Relaxed structures: P6222 NbSi2(10-11) on P-4m2 InGaSb2(100) [zincblende (110)]

4 cells of NbSi2(10-11) on 5 of InGaSb2(100), with [11-2-3] along [011]; the film is strained by +0.1% and −4.7% in the plane and +1.1% along its normal. The learned potential PET-MAD placed the film on the substrate, for up to three pairs of terminations. DFT then relaxed up to 6 Å on each side of the interface, with the rest of the substrate held and the rest of the film rigid, and the same atoms of each slab alone.

The interface (25 Ga, 25 In, 48 Nb, 50 Sb and 96 Si atoms), relaxed in r2SCAN+rVV10:
244
Lattice="4.4447 6.3882 0 -13.3339 12.7764 0 0 0 50.4" pbc="T T F"
Sb -2.229 4.46 7.627
Sb 2.215 4.46 7.627
Sb -11.119 10.848 7.627
Sb -6.674 10.848 7.627
Sb -2.229 10.848 7.627
In -4.452 5.939 8.378
In -0.007 5.939 8.378
In -8.896 12.327 8.378
In -4.452 12.327 8.378
In -8.896 18.715 8.378
Ga -2.217 3.246 10.009
Ga 2.228 3.246 10.009
Ga -6.662 9.634 10.009
Ga -2.217 9.634 10.009
Ga -6.662 16.023 10.009
Sb 0.003 1.752 10.069
Sb -4.441 8.14 10.069
Sb 0.003 8.14 10.069
Sb -8.886 14.528 10.069
Sb -4.441 14.528 10.069
In 0 0 12.287
Sb -2.222 4.681 12.287
Sb 2.222 4.681 12.287
In -4.445 6.388 12.287
In 0 6.388 12.287
Sb -11.112 11.069 12.287
Sb -6.667 11.069 12.287
Sb -2.222 11.069 12.287
In -8.889 12.776 12.287
In -4.445 12.776 12.287
Sb 0 1.708 14.509
Ga -2.222 3.194 14.509
Ga 2.222 3.194 14.509
Sb -4.445 8.096 14.509
Sb 0 8.096 14.509
Ga -6.667 9.582 14.509
Ga -2.222 9.582 14.509
Sb -8.889 14.484 14.509
Sb -4.445 14.484 14.509
Ga -6.667 15.971 14.509
In 0 0 16.731
Sb -2.222 4.681 16.731
Sb 2.222 4.681 16.731
In -4.445 6.388 16.731
In 0 6.388 16.731
Sb -11.112 11.069 16.731
Sb -6.667 11.069 16.731
Sb -2.222 11.069 16.731
In -8.889 12.776 16.731
In -4.445 12.776 16.731
Sb 0 1.708 18.954
Ga -2.222 3.194 18.954
Ga 2.222 3.194 18.954
Sb -4.445 8.096 18.954
Sb 0 8.096 18.954
Ga -6.667 9.582 18.954
Ga -2.222 9.582 18.954
Sb -8.889 14.484 18.954
Sb -4.445 14.484 18.954
Ga -6.667 15.971 18.954
In 0 0 21.176
Sb -2.222 4.681 21.176
Sb 2.222 4.681 21.176
In -4.445 6.388 21.176
In 0 6.388 21.176
Sb -11.112 11.069 21.176
Sb -6.667 11.069 21.176
Sb -2.222 11.069 21.176
In -8.889 12.776 21.176
In -4.445 12.776 21.176
Ga -2.042 3.177 23.305
Sb -4.444 8.206 23.301
Sb 0.108 8.246 23.3
Ga -2.17 9.575 23.319
Sb -4.489 14.557 23.338
Ga -11.123 15.918 23.398
Ga -6.822 15.86 23.358
Sb 0.056 1.58 23.511
Ga -6.685 9.655 23.46
Sb -8.979 14.273 23.556
Sb -2.028 5.041 25.159
In -4.454 6.406 25.388
Sb -2.265 11.202 25.365
In -4.548 12.841 25.503
Sb 2.196 4.739 25.596
In 0.224 6.729 25.601
Sb -6.782 17.015 25.748
In -8.957 12.338 25.767
In -8.762 19.034 25.82
Sb -6.543 10.852 25.866
Ga -1.689 3.869 27.404
Sb -3.421 7.888 27.619
Sb 0.269 8.871 27.726
Ga 1.219 4.08 27.95
Ga -1.738 10.675 27.892
Sb -0.292 1.656 28.008
Ga -7.615 15.707 27.965
Sb -9.484 13.777 28.12
Sb -4.588 13.488 28.238
Ga -5.62 9.616 28.279
Si -0.777 5.512 29.221
Si -9.504 9.563 29.189
Si -5.277 7.056 29.258
Si -9.577 16.846 29.351
Si -7.664 11.096 29.771
Nb -11.458 15.009 29.84
Nb -2.696 3.913 29.896
Si 1.181 7.787 29.929
Si -3.241 9.497 29.879
Nb -2.75 11.941 29.928
Si -12.125 12.61 29.934
Nb -7.048 13.575 29.863
Nb -7.256 8.544 30.316
Nb 1.67 5.353 30.375
Nb -2.782 6.987 30.39
Nb -7.189 16.61 30.482
Nb -0.842 1.352 30.929
Si -0.251 3.804 30.94
Nb -9.671 12.563 30.93
Si -4.695 5.4 30.963
Nb -0.827 9.323 30.983
Nb -5.273 10.904 30.971
Si -9.082 15.034 31.017
Si -4.711 13.401 31.1
Si -4.838 8.428 31.44
Si -0.389 6.856 31.503
Si -9.263 18.06 31.526
Si -9.209 10.086 31.563
Si 2.321 3.594 32.113
Si -2.124 5.205 32.138
Si -6.582 6.82 32.15
Si -7.239 12.408 32.142
Si -2.788 2.814 32.195
Si -2.789 10.8 32.205
Si -11.676 14 32.168
Si -6.548 14.796 32.158
Si 2.094 6.811 32.808
Si -2.368 8.399 32.791
Si -6.793 10.017 32.806
Si -11.224 11.625 32.814
Si -0.476 2.682 33.264
Nb 0.296 5.11 33.312
Nb -4.17 6.716 33.319
Si -0.487 10.672 33.295
Si -4.926 12.269 33.306
Si -9.363 13.876 33.277
Nb -8.596 16.31 33.347
Nb -8.603 8.324 33.364
Nb 0.07 0.259 33.937
Nb 0.058 8.233 33.922
Nb -4.384 9.829 33.927
Nb -8.81 11.452 33.944
Nb -2.437 4.169 34.499
Nb -2.435 12.156 34.51
Nb -6.877 13.758 34.509
Nb -11.331 15.354 34.492
Si 2.663 5.035 34.561
Si -1.79 6.631 34.564
Si -6.229 8.234 34.568
Si -6.22 16.224 34.573
Si 2.496 8.077 35.075
Si -1.949 9.674 35.075
Si -6.393 11.271 35.075
Si -10.838 12.868 35.075
Si 0.044 4.041 35.699
Si -4.401 5.638 35.699
Si 0.748 6.432 35.677
Si -3.697 8.029 35.677
Si -8.142 9.626 35.677
Si -4.401 13.624 35.699
Si -8.845 15.221 35.699
Si -8.142 17.611 35.677
Si 0.496 1.644 36.36
Si 0.496 9.63 36.36
Si -3.949 11.227 36.36
Si -8.394 12.824 36.36
Si 2.37 3.922 36.834
Si -2.075 5.519 36.834
Si -6.52 7.116 36.834
Si -6.52 15.101 36.834
Nb 3.148 6.338 36.89
Nb -1.297 7.935 36.89
Nb -5.742 9.532 36.89
Nb -10.186 11.129 36.89
Nb -1.53 3.092 37.48
Nb -1.53 11.078 37.48
Nb -5.975 12.675 37.48
Nb -10.419 14.272 37.48
Nb 0.407 5.389 38.041
Nb -4.037 6.986 38.041
Nb -8.482 8.583 38.041
Nb -8.482 16.568 38.041
Si 1.078 7.851 38.072
Si -3.367 9.448 38.072
Si -7.812 11.045 38.072
Si -12.256 12.642 38.072
Si 0.91 2.94 38.626
Si -3.535 4.537 38.626
Si -3.535 12.523 38.626
Si -7.979 14.12 38.626
Si -0.832 1.278 39.2
Si -0.832 9.263 39.2
Si -5.276 10.86 39.2
Si -9.721 12.457 39.2
Si 2.899 5.281 39.252
Si -1.546 6.878 39.252
Si -5.991 8.475 39.252
Si -10.435 10.072 39.252
Si -1.075 4.514 39.936
Si -5.52 6.111 39.936
Si -5.52 14.096 39.936
Si -9.965 15.693 39.936
Nb 1.562 9.139 40.344
Nb -2.883 10.736 40.344
Nb -7.327 12.333 40.344
Nb -11.772 13.93 40.344
Si 0.812 6.721 40.356
Si -3.633 8.318 40.356
Si -8.078 9.915 40.356
Si -8.078 17.9 40.356
Nb 1.367 4.287 41.075
Nb -3.078 5.884 41.075
Nb -7.522 7.481 41.075
Nb -7.523 15.467 41.075
Si -0.574 2.711 41.447
Si -0.574 10.697 41.447
Si -5.019 12.294 41.447
Si -9.463 13.891 41.447
Nb 3.291 6.658 41.548
Nb -1.154 8.255 41.548
Nb -5.599 9.852 41.548
Nb -10.043 11.449 41.548
Si -0.541 5.819 42.208
Si -4.986 7.416 42.208
Si -4.986 15.401 42.208
Si -9.431 16.998 42.208
Si 1.175 7.714 42.711
Si -3.27 9.311 42.711
Si -7.714 10.908 42.711
Si -12.159 12.505 42.711
Si 1.165 2.135 42.828
Si -3.28 3.732 42.828
Si -3.28 11.717 42.828
Si -7.724 13.314 42.828

The strained slab of P6222 NbSi2(10-11) alone (48 Nb and 96 Si atoms), relaxed in r2SCAN+rVV10:
144
Lattice="4.4447 6.3882 0 -13.3339 12.7764 0 0 0 26.88" pbc="T T F"
Si -0.753 5.678 6.712
Si -5.197 7.275 6.712
Si -5.197 15.26 6.712
Si -9.642 16.857 6.712
Nb -2.649 3.912 7.213
Si 1.151 7.839 7.188
Si -3.294 9.436 7.188
Si -7.738 11.033 7.188
Nb -2.649 11.897 7.213
Si -12.183 12.63 7.188
Nb -7.094 13.494 7.213
Nb -11.538 15.091 7.213
Nb 1.663 5.41 7.828
Nb -2.782 7.007 7.828
Nb -7.226 8.604 7.828
Nb -7.226 16.59 7.828
Si -0.24 3.8 8.208
Si -4.684 5.397 8.208
Si -4.684 13.382 8.208
Si -9.129 14.98 8.208
Nb -0.851 1.335 8.338
Nb -0.851 9.32 8.338
Nb -5.295 10.917 8.338
Nb -9.74 12.514 8.338
Si -0.369 6.85 8.858
Si -4.814 8.447 8.858
Si -9.258 10.044 8.858
Si -9.258 18.029 8.858
Si -2.816 2.805 9.516
Si 2.326 3.579 9.485
Si -2.119 5.177 9.485
Si -6.563 6.774 9.485
Si -2.816 10.791 9.516
Si -7.26 12.388 9.516
Si -11.705 13.985 9.516
Si -6.563 14.759 9.485
Si 2.084 6.808 10.176
Si -2.361 8.405 10.176
Si -6.806 10.002 10.176
Si -11.25 11.599 10.176
Si -0.508 2.685 10.62
Si -0.508 10.671 10.62
Si -4.953 12.268 10.62
Si -9.398 13.865 10.62
Nb 0.292 5.096 10.675
Nb -4.153 6.694 10.675
Nb -8.598 8.291 10.675
Nb -8.598 16.276 10.675
Nb 0.054 0.257 11.301
Nb 0.054 8.242 11.301
Nb -4.391 9.839 11.301
Nb -8.836 11.436 11.301
Nb -2.457 4.16 11.853
Si 2.661 5.019 11.918
Si -1.784 6.616 11.918
Si -6.228 8.213 11.918
Nb -2.457 12.145 11.853
Nb -6.902 13.742 11.853
Nb -11.346 15.339 11.853
Si -6.228 16.198 11.918
Si 2.486 8.063 12.428
Si -1.958 9.661 12.428
Si -6.403 11.258 12.428
Si -10.848 12.855 12.428
Si 0.738 6.418 13.03
Si -3.706 8.015 13.03
Si -8.151 9.612 13.03
Si -8.151 17.598 13.03
Si 0.035 4.027 13.051
Si -4.41 5.624 13.051
Si -4.41 13.61 13.051
Si -8.855 15.207 13.051
Si 0.486 1.631 13.712
Si 0.486 9.616 13.712
Si -3.959 11.213 13.712
Si -8.403 12.81 13.712
Si 2.36 3.908 14.186
Si -2.085 5.505 14.186
Nb 3.138 6.324 14.243
Si -6.529 7.102 14.186
Nb -1.306 7.921 14.243
Nb -5.751 9.518 14.243
Nb -10.196 11.115 14.243
Si -6.529 15.087 14.186
Nb -1.54 3.078 14.833
Nb -1.54 11.064 14.833
Nb -5.984 12.661 14.833
Nb -10.429 14.258 14.833
Nb 0.398 5.375 15.394
Nb -4.047 6.972 15.394
Si 1.068 7.837 15.425
Nb -8.491 8.569 15.394
Si -3.377 9.434 15.425
Si -7.821 11.031 15.425
Si -12.266 12.628 15.425
Nb -8.491 16.554 15.394
Si 0.9 2.926 15.978
Si -3.544 4.524 15.978
Si -3.544 12.509 15.978
Si -7.989 14.106 15.978
Si -0.841 1.264 16.552
Si 2.889 5.267 16.604
Si -1.555 6.864 16.604
Si -6 8.461 16.604
Si -0.841 9.249 16.552
Si -10.445 10.058 16.604
Si -5.286 10.846 16.552
Si -9.731 12.443 16.552
Si -1.085 4.5 17.289
Si -5.53 6.097 17.289
Si -5.53 14.082 17.289
Si -9.974 15.679 17.289
Si 0.802 6.707 17.708
Si -3.642 8.304 17.708
Nb 1.553 9.125 17.696
Si -8.087 9.901 17.708
Nb -2.892 10.722 17.696
Nb -7.337 12.319 17.696
Nb -11.781 13.916 17.696
Si -8.087 17.887 17.708
Nb 1.357 4.273 18.427
Nb -3.087 5.87 18.427
Nb -7.532 7.467 18.427
Nb -7.532 15.453 18.427
Si -0.583 2.698 18.799
Si -0.583 10.683 18.799
Si -5.028 12.28 18.799
Si -9.473 13.877 18.799
Nb 3.281 6.644 18.9
Nb -1.164 8.241 18.9
Nb -5.608 9.838 18.9
Nb -10.053 11.435 18.9
Si -0.551 5.805 19.56
Si -4.996 7.402 19.56
Si -4.996 15.387 19.56
Si -9.44 16.984 19.56
Si 1.166 7.7 20.063
Si -3.279 9.297 20.063
Si -7.724 10.894 20.063
Si -12.168 12.491 20.063
Si 1.155 2.121 20.18
Si -3.289 3.718 20.18
Si -3.289 11.704 20.18
Si -7.734 13.301 20.18

The interface (25 Ga, 25 In, 48 Nb, 50 Sb and 96 Si atoms), relaxed in r2SCAN+rVV10:
244
Lattice="4.4447 6.3882 0 -13.3339 12.7764 0 0 0 50.4" pbc="T T F"
Sb -0.003 1.559 7.532
Sb -4.447 7.947 7.532
Sb -0.003 7.947 7.532
Sb -8.892 14.336 7.532
Sb -4.447 14.336 7.532
Ga -2.225 2.757 8.392
Ga -6.67 9.146 8.392
Ga -2.225 9.146 8.392
Ga -11.115 15.534 8.392
Ga -6.67 15.534 8.392
In 0.003 0.08 9.964
In -4.442 6.468 9.964
In 0.003 6.468 9.964
In -8.887 12.856 9.964
In -4.442 12.856 9.964
Sb -2.223 4.736 10.125
Sb 2.222 4.736 10.125
Sb -11.112 11.124 10.125
Sb -6.668 11.124 10.125
Sb -2.223 11.124 10.125
Sb 0 1.708 12.292
Ga -2.222 3.194 12.292
Ga 2.222 3.194 12.292
Sb -4.445 8.096 12.292
Sb 0 8.096 12.292
Ga -6.667 9.582 12.292
Ga -2.222 9.582 12.292
Sb -8.889 14.484 12.292
Sb -4.445 14.484 12.292
Ga -6.667 15.971 12.292
In 0 0 14.515
Sb -2.222 4.681 14.515
Sb 2.222 4.681 14.515
In -4.445 6.388 14.515
In 0 6.388 14.515
Sb -11.112 11.069 14.515
Sb -6.667 11.069 14.515
Sb -2.222 11.069 14.515
In -8.889 12.776 14.515
In -4.445 12.776 14.515
Sb 0 1.708 16.737
Ga -2.222 3.194 16.737
Ga 2.222 3.194 16.737
Sb -4.445 8.096 16.737
Sb 0 8.096 16.737
Ga -6.667 9.582 16.737
Ga -2.222 9.582 16.737
Sb -8.889 14.484 16.737
Sb -4.445 14.484 16.737
Ga -6.667 15.971 16.737
In 0 0 18.959
Sb -2.222 4.681 18.959
Sb 2.222 4.681 18.959
In -4.445 6.388 18.959
In 0 6.388 18.959
Sb -11.112 11.069 18.959
Sb -6.667 11.069 18.959
Sb -2.222 11.069 18.959
In -8.889 12.776 18.959
In -4.445 12.776 18.959
Sb 0 1.708 21.182
Ga -2.222 3.194 21.182
Ga 2.222 3.194 21.182
Sb -4.445 8.096 21.182
Sb 0 8.096 21.182
Ga -6.667 9.582 21.182
Ga -2.222 9.582 21.182
Sb -8.889 14.484 21.182
Sb -4.445 14.484 21.182
Ga -6.667 15.971 21.182
Sb 2.151 4.656 23.318
Sb -11.063 11.092 23.317
In -8.915 19.034 23.277
Sb -2.183 4.682 23.432
In -4.393 6.394 23.397
In -0.029 6.439 23.428
Sb -6.691 11.006 23.447
Sb -2.24 11.176 23.41
In -8.84 12.808 23.463
In -4.52 12.82 23.476
Ga -11.053 15.62 25.228
Sb -0.056 1.494 25.507
Sb -4.316 8.277 25.491
Sb -0.042 8.356 25.495
Ga -6.642 15.985 25.48
Ga -2.112 3.184 25.658
Ga -6.721 9.458 25.667
Ga -2.193 9.923 25.781
Sb -8.772 14.376 25.84
Sb -4.535 14.345 25.866
Sb 1.602 4.477 27.214
Sb -10.959 11.427 27.458
In -9.165 18.685 27.529
In 0.369 7.01 27.823
In -4.282 6.942 27.865
Sb -6.598 10.583 28.131
In -6.212 13.51 28.106
Sb -1.879 11.297 28.162
In -10.567 14.297 28.248
Sb -1.738 3.856 28.26
Si -6.137 16.163 29.42
Si -1.77 6.572 29.474
Si -6.19 8.219 29.458
Si 2.638 5.098 29.605
Nb 0.771 3.346 29.841
Si -4.3 10.435 29.862
Nb -3.589 12.881 29.937
Si 0.237 0.906 29.975
Nb -3.716 4.92 29.963
Si 0.258 8.876 30.033
Si -8.675 12.126 30.01
Nb -8.084 14.558 29.976
Nb -3.769 8.011 30.517
Nb -8.181 9.668 30.467
Nb -8.172 17.626 30.483
Nb 0.673 6.479 30.602
Nb -1.834 10.377 31.016
Si -10.078 16.013 31.033
Nb -1.811 2.421 31.074
Si -1.202 4.859 31.113
Si -5.66 6.45 31.137
Nb -6.228 11.963 31.058
Nb -10.691 13.564 31.135
Si -5.594 14.401 31.063
Si -1.366 7.922 31.62
Si -5.78 9.504 31.622
Si -10.227 11.092 31.592
Si 3.126 6.364 31.669
Si 0.665 2.254 32.245
Si 1.344 4.625 32.218
Si -3.13 6.238 32.243
Si -7.566 7.851 32.22
Si -7.555 15.837 32.241
Si -3.791 3.862 32.289
Si -3.779 11.835 32.252
Si -8.208 13.437 32.277
Si 1.105 7.871 32.92
Si -3.348 9.455 32.898
Si -7.783 11.05 32.883
Si -12.227 12.639 32.925
Si -1.474 3.728 33.397
Nb -0.703 6.159 33.435
Nb -5.152 7.753 33.432
Nb -9.592 9.358 33.433
Si -1.484 11.706 33.378
Si -5.909 13.32 33.378
Si -10.369 14.914 33.389
Nb -9.59 17.332 33.424
Nb -0.919 1.3 34.033
Nb -0.929 9.279 34.035
Nb -5.371 10.886 34.021
Nb -9.812 12.478 34.028
Nb 1.011 3.618 34.59
Nb -3.434 5.212 34.599
Nb -3.432 13.194 34.589
Nb -7.866 14.794 34.601
Si 1.673 6.075 34.665
Si -2.776 7.672 34.662
Si -7.219 9.274 34.663
Si -7.214 17.253 34.669
Si 1.504 9.117 35.172
Si -2.941 10.714 35.172
Si -7.386 12.311 35.172
Si -11.831 13.908 35.172
Si -0.948 5.081 35.795
Si -5.393 6.678 35.795
Si -0.245 7.472 35.773
Si -4.689 9.069 35.773
Si -9.134 10.666 35.773
Si -5.393 14.663 35.795
Si -9.838 16.26 35.795
Si -9.134 18.651 35.773
Si -0.497 2.684 36.456
Si -0.497 10.669 36.456
Si -4.942 12.266 36.456
Si -9.386 13.864 36.456
Si 1.377 4.961 36.93
Si -3.068 6.558 36.93
Si -7.512 8.155 36.93
Si -7.512 16.141 36.93
Nb 2.155 7.378 36.987
Nb -2.289 8.975 36.987
Nb -6.734 10.572 36.987
Nb -11.179 12.169 36.987
Nb -2.523 4.132 37.577
Nb -2.523 12.117 37.577
Nb -6.967 13.714 37.577
Nb -11.412 15.311 37.577
Nb -0.585 6.428 38.138
Nb -5.03 8.026 38.138
Nb -9.474 9.623 38.138
Nb -9.474 17.608 38.138
Si 0.085 0.905 38.169
Si 0.085 8.891 38.169
Si -4.359 10.488 38.169
Si -8.804 12.085 38.169
Si -0.082 3.98 38.722
Si -4.527 5.577 38.722
Si -4.527 13.562 38.722
Si -8.972 15.159 38.722
Si -1.824 2.317 39.296
Si 1.906 6.321 39.348
Si -2.538 7.918 39.348
Si -6.983 9.515 39.348
Si -1.824 10.303 39.296
Si -11.428 11.112 39.348
Si -6.269 11.9 39.296
Si -10.713 13.497 39.296
Si 2.377 3.956 40.032
Si -2.068 5.553 40.032
Si -6.512 7.15 40.032
Si -6.512 15.136 40.032
Nb 0.57 2.193 40.44
Nb -3.875 3.79 40.44
Nb -3.875 11.776 40.44
Nb -8.32 13.373 40.44
Si 4.264 6.164 40.452
Si -0.181 7.761 40.452
Si -4.625 9.358 40.452
Si -9.07 10.955 40.452
Nb 0.374 5.327 41.171
Nb -4.07 6.924 41.171
Nb -8.515 8.521 41.171
Nb -8.515 16.506 41.171
Si -1.566 3.751 41.543
Si -1.566 11.736 41.543
Si -6.011 13.333 41.543
Si -10.456 14.931 41.543
Nb 2.298 7.698 41.644
Nb -2.146 9.294 41.644
Nb -6.591 10.892 41.644
Nb -11.036 12.489 41.644
Si 2.911 5.261 42.304
Si -1.534 6.858 42.304
Si -5.978 8.455 42.304
Si -10.423 10.052 42.304
Si 0.183 0.768 42.807
Si 0.183 8.754 42.807
Si -4.262 10.351 42.807
Si -8.707 11.948 42.807
Si 0.172 3.175 42.924
Si -4.272 4.772 42.924
Si -4.272 12.757 42.924
Si -8.717 14.354 42.924

The interface (25 Ga, 25 In, 48 Nb, 50 Sb and 96 Si atoms), relaxed in r2SCAN+rVV10:
244
Lattice="4.4447 6.3882 0 -13.3339 12.7764 0 0 0 50.4" pbc="T T F"
Sb -2.229 4.46 7.535
Sb 2.215 4.46 7.535
Sb -11.119 10.848 7.535
Sb -6.674 10.848 7.535
Sb -2.229 10.848 7.535
In -4.452 5.939 8.285
In -0.007 5.939 8.285
In -8.896 12.327 8.285
In -4.452 12.327 8.285
In -8.896 18.715 8.285
Ga -2.217 3.246 9.917
Ga 2.228 3.246 9.917
Ga -6.662 9.634 9.917
Ga -2.217 9.634 9.917
Ga -6.662 16.023 9.917
Sb 0.003 1.752 9.977
Sb -4.441 8.14 9.977
Sb 0.003 8.14 9.977
Sb -8.886 14.528 9.977
Sb -4.441 14.528 9.977
In 0 0 12.194
Sb -2.222 4.681 12.194
Sb 2.222 4.681 12.194
In -4.445 6.388 12.194
In 0 6.388 12.194
Sb -11.112 11.069 12.194
Sb -6.667 11.069 12.194
Sb -2.222 11.069 12.194
In -8.889 12.776 12.194
In -4.445 12.776 12.194
Sb 0 1.708 14.417
Ga -2.222 3.194 14.417
Ga 2.222 3.194 14.417
Sb -4.445 8.096 14.417
Sb 0 8.096 14.417
Ga -6.667 9.582 14.417
Ga -2.222 9.582 14.417
Sb -8.889 14.484 14.417
Sb -4.445 14.484 14.417
Ga -6.667 15.971 14.417
In 0 0 16.639
Sb -2.222 4.681 16.639
Sb 2.222 4.681 16.639
In -4.445 6.388 16.639
In 0 6.388 16.639
Sb -11.112 11.069 16.639
Sb -6.667 11.069 16.639
Sb -2.222 11.069 16.639
In -8.889 12.776 16.639
In -4.445 12.776 16.639
Sb 0 1.708 18.861
Ga -2.222 3.194 18.861
Ga 2.222 3.194 18.861
Sb -4.445 8.096 18.861
Sb 0 8.096 18.861
Ga -6.667 9.582 18.861
Ga -2.222 9.582 18.861
Sb -8.889 14.484 18.861
Sb -4.445 14.484 18.861
Ga -6.667 15.971 18.861
In 0 0 21.084
Sb -2.222 4.681 21.084
Sb 2.222 4.681 21.084
In -4.445 6.388 21.084
In 0 6.388 21.084
Sb -11.112 11.069 21.084
Sb -6.667 11.069 21.084
Sb -2.222 11.069 21.084
In -8.889 12.776 21.084
In -4.445 12.776 21.084
Ga 2.166 3.121 23.186
Ga -2.202 3.1 23.299
Sb -4.449 8.083 23.256
Ga -6.625 9.633 23.282
Ga -2.256 9.61 23.335
Sb -8.909 14.507 23.303
Sb -4.399 14.571 23.265
Sb 0.006 1.597 23.415
Sb -0.062 8.09 23.358
Ga -6.67 16.002 23.354
Sb 2.081 4.776 25.226
In -4.431 6.097 25.227
Sb -6.516 11.409 25.257
In -8.925 12.773 25.507
In -4.175 12.971 25.53
Sb -2.208 4.454 25.635
In -0.137 6.421 25.659
Sb -2.252 10.924 25.661
Sb -11.109 11.016 25.68
In 4.371 6.281 25.752
Sb -4.428 8.039 27.208
Ga -6.137 10.021 27.41
Ga 2.392 3.611 27.507
Sb -8.856 14.733 27.527
Sb -8.305 8.443 27.658
Sb 0.893 1.473 28.047
Ga -6.297 16.02 27.986
Ga -2.415 9.517 28.086
Ga -2.561 3.689 28.215
Sb -0.205 7.814 28.251
Si 3.381 5.353 28.788
Si -0.78 5.258 29.019
Si -5.418 6.607 29.098
Si -5.793 13.436 29.253
Si -5.227 11.175 29.382
Si -0.772 2.31 29.733
Si -0.737 10.483 29.653
Si -9.555 13.346 29.7
Nb 1.193 3.991 30.082
Nb -3.246 5.573 30.223
Si 1.884 6.436 30.177
Si -11.495 11.153 30.217
Nb -3.287 13.492 30.197
Nb -7.591 15.059 30.205
Si -2.735 7.995 30.266
Si -7.108 9.568 30.252
Nb 1.297 8.853 30.648
Nb -3.104 10.427 30.767
Nb -7.532 12.029 30.813
Nb -11.984 13.589 30.781
Nb -0.573 6.527 31.303
Si -10.079 15.224 31.252
Si -1.252 4.057 31.395
Nb -5.095 8.087 31.392
Nb -9.506 9.697 31.404
Nb -9.45 17.697 31.361
Si -5.697 5.63 31.473
Si -5.637 13.636 31.547
Si 3.367 7.365 31.888
Si -1.11 8.985 31.857
Si -5.526 10.552 31.901
Si -9.966 12.137 31.911
Si 0.708 2.662 32.468
Si -3.74 4.216 32.486
Si 1.384 5.043 32.487
Si -3.09 6.638 32.539
Si -7.549 8.218 32.545
Si -3.768 12.2 32.514
Si -8.223 13.825 32.51
Si -7.538 16.212 32.541
Si 0.921 7.417 33.191
Si -3.533 9.015 33.191
Si -7.964 10.607 33.197
Si -12.415 12.22 33.214
Si -0.934 5.172 33.65
Si -9.84 16.336 33.634
Nb -1.72 2.74 33.697
Si -5.393 6.756 33.691
Nb -1.711 10.7 33.726
Nb -6.171 12.303 33.718
Nb -10.614 13.922 33.699
Si -5.392 14.75 33.723
Nb 2.942 5.987 34.312
Nb -1.503 7.594 34.304
Nb -5.952 9.185 34.325
Nb -10.385 10.788 34.303
Si 0.336 1.23 34.932
Nb 1.011 3.68 34.877
Nb -3.434 5.277 34.877
Si 0.336 9.215 34.932
Si -4.108 10.812 34.932
Si -8.553 12.409 34.932
Nb -3.434 13.262 34.877
Nb -7.879 14.859 34.877
Si 0.516 6.157 35.448
Si -3.928 7.754 35.448
Si -8.373 9.351 35.448
Si -8.373 17.336 35.448
Si 2.264 7.802 36.05
Si -2.18 9.399 36.05
Si -6.625 10.996 36.05
Si -11.07 12.593 36.05
Si -1.477 3.805 36.072
Si -1.477 11.79 36.072
Si -5.921 13.387 36.072
Si -10.366 14.984 36.072
Si 2.517 4.604 36.732
Si -1.928 6.201 36.732
Si -6.373 7.798 36.732
Si -6.373 15.784 36.732
Si 0.643 2.327 37.206
Si -3.802 3.924 37.206
Si -3.802 11.91 37.206
Si -8.247 13.507 37.206
Nb 4.309 6.299 37.263
Nb -0.136 7.896 37.263
Nb -4.58 9.493 37.263
Nb -9.025 11.09 37.263
Nb 0.097 4.762 37.838
Nb -4.348 6.359 37.838
Nb -4.348 14.344 37.838
Nb -8.793 15.941 37.838
Nb -1.832 2.463 38.406
Si 1.928 6.364 38.434
Si -2.517 7.962 38.434
Si -6.961 9.559 38.434
Nb -1.832 10.448 38.406
Si -11.406 11.156 38.434
Nb -6.277 12.045 38.406
Nb -10.722 13.642 38.406
Si 2.091 3.332 39.011
Si -2.354 4.929 39.011
Si -6.798 6.526 39.011
Si -6.798 14.512 39.011
Si 0.119 0.978 39.589
Si -0.591 6.558 39.592
Si -5.035 8.155 39.592
Si 0.119 8.963 39.589
Si -9.48 9.752 39.592
Si -4.325 10.56 39.589
Si -8.77 12.157 39.589
Si -9.48 17.737 39.592
Si -0.33 3.391 40.294
Si -4.774 4.988 40.294
Si -4.774 12.974 40.294
Si -9.219 14.571 40.294
Si 2.237 7.496 40.575
Si -2.208 9.093 40.575
Si -6.652 10.69 40.575
Si -11.097 12.287 40.575
Nb 1.459 5.117 40.789
Nb -2.986 6.715 40.789
Nb -7.431 8.312 40.789
Nb -7.431 16.297 40.789
Nb -2.78 3.492 41.37
Nb -2.78 11.477 41.37
Nb -7.224 13.074 41.37
Nb -11.669 14.671 41.37
Si -1.017 5.22 41.949
Nb 4.188 6.04 41.881
Si -5.462 6.817 41.949
Nb -0.257 7.638 41.881
Nb -4.702 9.235 41.881
Nb -9.146 10.832 41.881
Si -5.462 14.803 41.949
Si -9.907 16.4 41.949
Si -0.631 2.341 42.535
Si -0.631 10.327 42.535
Si -5.076 11.924 42.535
Si -9.52 13.521 42.535
Si 2.039 7.172 42.914
Si -2.406 8.769 42.914
Si -6.851 10.366 42.914
Si -11.295 11.963 42.914
